Relaxed structures: Zn0.375Cd0.625Se/Zn0.1875Cd0.8125Se on InP(001)

Each layer is strained to the substrate's lattice, and an alloy is one quasirandom cell.

A superlattice of the two layers (Cd35Se48Zn13), relaxed in r2SCAN:
96
Lattice="8.3226 0 0 0 8.3226 0 0 0 36.7116" pbc="T T T"
Zn 0 0.052 0.831
Cd 0 4.126 0.828
Cd 4.161 4.112 0.806
Cd 4.161 0.045 0.854
Se 1.958 0.122 2.304
Se 6.365 0.122 2.304
Se 2.087 4.045 2.425
Se 6.235 4.045 2.425
Zn 2.042 2.047 3.834
Zn 6.281 2.047 3.834
Cd 2.037 6.284 3.804
Cd 6.286 6.284 3.804
Se 4.161 1.952 5.139
Se 0 2.079 5.264
Se 4.161 6.344 5.328
Se 0 6.238 5.447
Zn 0 0.038 6.688
Zn 4.161 0.035 6.682
Zn 0 4.118 6.695
Cd 4.161 4.095 6.698
Se 2.081 0.018 8.019
Se 6.242 0.018 8.019
Se 1.959 4.163 8.152
Se 6.363 4.163 8.152
Cd 2.032 2.043 9.691
Cd 6.29 2.043 9.691
Cd 2.034 6.3 9.703
Cd 6.289 6.3 9.703
Se 4.161 2.098 11.208
Se 0 1.961 11.347
Se 4.161 6.234 11.263
Se 0 6.375 11.403
Cd 4.161 0.034 12.822
Cd 0 4.141 12.819
Zn 0 0.04 12.853
Cd 4.161 4.135 12.861
Se 1.979 0.115 14.302
Se 6.343 0.115 14.302
Se 2.062 4.054 14.449
Se 6.261 4.054 14.449
Zn 2.046 2.037 15.843
Zn 6.277 2.037 15.843
Cd 2.039 6.294 15.826
Cd 6.284 6.294 15.826
Se 4.161 2.045 17.138
Se 0 1.949 17.252
Se 4.161 6.255 17.355
Se 0 6.358 17.47
Zn 0 0.046 18.838
Cd 0 4.091 18.8
Cd 4.161 4.088 18.822
Cd 4.161 0.06 18.884
Se 1.947 0.032 20.323
Se 6.375 0.032 20.323
Se 2.066 4.132 20.411
Se 6.257 4.132 20.411
Cd 1.997 6.267 21.942
Cd 6.326 6.267 21.942
Cd 1.995 2.055 22.007
Cd 6.327 2.055 22.007
Se 4.161 6.251 23.433
Se 4.161 2.073 23.479
Se 0 2.078 23.729
Se 0 6.241 23.684
Cd 4.161 4.175 25.049
Zn 0 8.307 25.047
Zn 0 4.171 25.052
Cd 4.161 8.308 25.052
Se 1.963 4.161 26.517
Se 6.36 4.161 26.517
Se 1.968 8.318 26.498
Se 6.355 8.318 26.498
Cd 2.012 2.067 28.119
Cd 6.311 2.067 28.119
Cd 2.013 6.251 28.117
Cd 6.31 6.251 28.117
Se 4.161 2.096 29.638
Se 4.161 6.224 29.627
Se 0 1.97 29.823
Se 0 6.342 29.81
Cd 4.161 8.315 31.222
Cd 0 4.163 31.28
Cd 4.161 4.167 31.268
Zn 0 8.308 31.266
Se 1.979 8.297 32.711
Se 6.343 8.297 32.711
Se 2.079 4.183 32.877
Se 6.243 4.183 32.877
Cd 2.033 2.023 34.362
Cd 6.289 2.023 34.362
Cd 2.035 6.299 34.441
Cd 6.288 6.299 34.441
Se 4.161 2.057 35.888
Se 0 1.968 36.025
Se 4.161 6.259 35.996
Se 0 6.365 36.131
